Relaxed structures: Li2SrSe2

One point defect at a time was put into Li2SrSe2: Se vacancy; Sr vacancy; Sr interstitial. The perfect cell has 30 atoms. Its lattice was held, and the atoms relaxed.

Li2SrSe2 (P-3m1), relaxed in r2SCAN (VASP):
{"group": "P-3m1", "cell": {"a": 4.328, "c": 7.134}, "sites": [["Li", "2d", "1/3", "2/3", 0.3797], ["Se", "2d", "1/3", "2/3", 0.7401], ["Sr", "1a", 0, 0, 0]]}

Li2SrSe2 (P-3m1), relaxed in SOGGA (VASP):
{"group": "P-3m1", "cell": {"a": 4.275, "c": 7.062}, "sites": [["Li", "2d", "1/3", "2/3", 0.3783], ["Se", "2d", "1/3", "2/3", 0.741], ["Sr", "1a", 0, 0, 0]]}

A neutral Se vacancy in Li2SrSe2 (P-3m1), 30-atom cell, relaxed in r2SCAN (VASP):
{"group": "P31m", "cell": {"a": 7.496, "c": 14.269}, "sites": [["Li", "1a", 0, 0, 0.1947], ["Li", "1a", 0, 0, 0.6895], ["Li", "2b", "1/3", "2/3", 0.1896], ["Li", "2b", "1/3", "2/3", 0.6894], ["Li", "3c", 0, 0.3336, 0.8103], ["Li", "3c", 0, 0.3386, 0.3093], ["Se", "1a", 0, 0, 0.8699], ["Se", "2b", "1/3", "2/3", 0.3699], ["Se", "2b", "1/3", "2/3", 0.8702], ["Se", "3c", 0, 0.3321, 0.1307], ["Se", "3c", 0, 0.3342, 0.6291], ["Sr", "3c", 0, 0.6672, 0.0005], ["Sr", "3c", 0, 0.6687, 0.4991]]}

A neutral Se vacancy in Li2SrSe2 (P-3m1), 30-atom cell, relaxed in PBEsol (Quantum ESPRESSO):
{"group": "P31m", "cell": {"a": 7.422, "c": 14.151}, "sites": [["Li", "1a", 0, 0, 0.1933], ["Li", "1a", 0, 0, 0.6888], ["Li", "2b", "1/3", "2/3", 0.1895], ["Li", "2b", "1/3", "2/3", 0.6892], ["Li", "3c", 0, 0.3336, 0.8107], ["Li", "3c", 0, 0.3349, 0.3101], ["Se", "1a", 0, 0, 0.8703], ["Se", "2b", "1/3", "2/3", 0.3707], ["Se", "2b", "1/3", "2/3", 0.8707], ["Se", "3c", 0, 0.332, 0.13], ["Se", "3c", 0, 0.334, 0.6282], ["Sr", "3c", 0, 0.6672, 0.0006], ["Sr", "3c", 0, 0.6676, 0.4993]]}

A neutral Se vacancy in Li2SrSe2 (P-3m1), 30-atom cell, relaxed in SOGGA (VASP):
{"group": "P31m", "cell": {"a": 7.404, "c": 14.124}, "sites": [["Li", "1a", 0, 0, 0.1934], ["Li", "1a", 0, 0, 0.6891], ["Li", "2b", "1/3", "2/3", 0.1891], ["Li", "2b", "1/3", "2/3", 0.6889], ["Li", "3c", 0, 0.3336, 0.8112], ["Li", "3c", 0, 0.3355, 0.3099], ["Se", "1a", 0, 0, 0.8702], ["Se", "2b", "1/3", "2/3", 0.3705], ["Se", "2b", "1/3", "2/3", 0.8704], ["Se", "3c", 0, 0.332, 0.13], ["Se", "3c", 0, 0.334, 0.6285], ["Sr", "3c", 0, 0.6672, 0.0005], ["Sr", "3c", 0, 0.6675, 0.4993]]}

A neutral Sr vacancy in Li2SrSe2 (P-3m1), 30-atom cell, spin-polarized, relaxed in r2SCAN (VASP):
{"group": "P-31m", "cell": {"a": 7.496, "c": 14.269}, "sites": [["Li", "6k", 0, 0.316, 0.1855], ["Li", "6k", 0, 0.339, 0.6903], ["Se", "6k", 0, 0.3313, 0.3702], ["Se", "6k", 0, 0.3466, 0.8668], ["Sr", "1b", 0, 0, 0.5], ["Sr", "2c", "1/3", "2/3", 0], ["Sr", "2d", "1/3", "2/3", 0.5]]}

A neutral Sr vacancy in Li2SrSe2 (P-3m1), 30-atom cell, spin-polarized, relaxed in PBEsol (Quantum ESPRESSO) (doubtful):
{"group": "P-31m", "cell": {"a": 7.422, "c": 14.151}, "sites": [["Li", "6k", 0, 0.3152, 0.1855], ["Li", "6k", 0, 0.3401, 0.6896], ["Se", "6k", 0, 0.3308, 0.3712], ["Se", "6k", 0, 0.3491, 0.867], ["Sr", "1b", 0, 0, 0.5], ["Sr", "2c", "1/3", "2/3", 0], ["Sr", "2d", "1/3", "2/3", 0.5]]}

A neutral Sr vacancy in Li2SrSe2 (P-3m1), 30-atom cell, spin-polarized, relaxed in SOGGA (VASP) (doubtful):
{"group": "P-31m", "cell": {"a": 7.404, "c": 14.124}, "sites": [["Li", "6k", 0, 0.3157, 0.1855], ["Li", "6k", 0, 0.3399, 0.6894], ["Se", "6k", 0, 0.3308, 0.3709], ["Se", "6k", 0, 0.3487, 0.8669], ["Sr", "1b", 0, 0, 0.5], ["Sr", "2c", "1/3", "2/3", 0], ["Sr", "2d", "1/3", "2/3", 0.5]]}

A neutral Sr interstitial in Li2SrSe2 (P-3m1), 30-atom cell, spin-polarized, relaxed in r2SCAN (VASP):
{"group": "P-31m", "cell": {"a": 7.496, "c": 14.269}, "sites": [["Li", "6k", 0, 0.3356, 0.4396], ["Li", "6k", 0, 0.3699, 0.9312], ["Se", "6k", 0, 0.324, 0.1197], ["Se", "6k", 0, 0.3353, 0.6179], ["Sr", "1a", 0, 0, 0], ["Sr", "2e", 0, 0, 0.2618], ["Sr", "4h", "1/3", "2/3", 0.2551]]}

A neutral Sr interstitial in Li2SrSe2 (P-3m1), 30-atom cell, spin-polarized, relaxed in PBEsol (Quantum ESPRESSO):
{"group": "P-31m", "cell": {"a": 7.422, "c": 14.151}, "sites": [["Li", "6k", 0, 0.334, 0.4391], ["Li", "6k", 0, 0.3691, 0.9311], ["Se", "6k", 0, 0.3229, 0.1201], ["Se", "6k", 0, 0.3351, 0.6185], ["Sr", "1a", 0, 0, 0], ["Sr", "2e", 0, 0, 0.2613], ["Sr", "4h", "1/3", "2/3", 0.2549]]}

A neutral Sr interstitial in Li2SrSe2 (P-3m1), 30-atom cell, spin-polarized, relaxed in SOGGA (VASP):
{"group": "P-31m", "cell": {"a": 7.404, "c": 14.124}, "sites": [["Li", "6k", 0, 0.3336, 0.4388], ["Li", "6k", 0, 0.3686, 0.9313], ["Se", "6k", 0, 0.3231, 0.1203], ["Se", "6k", 0, 0.3355, 0.6184], ["Sr", "1a", 0, 0, 0], ["Sr", "2e", 0, 0, 0.2613], ["Sr", "4h", "1/3", "2/3", 0.2547]]}
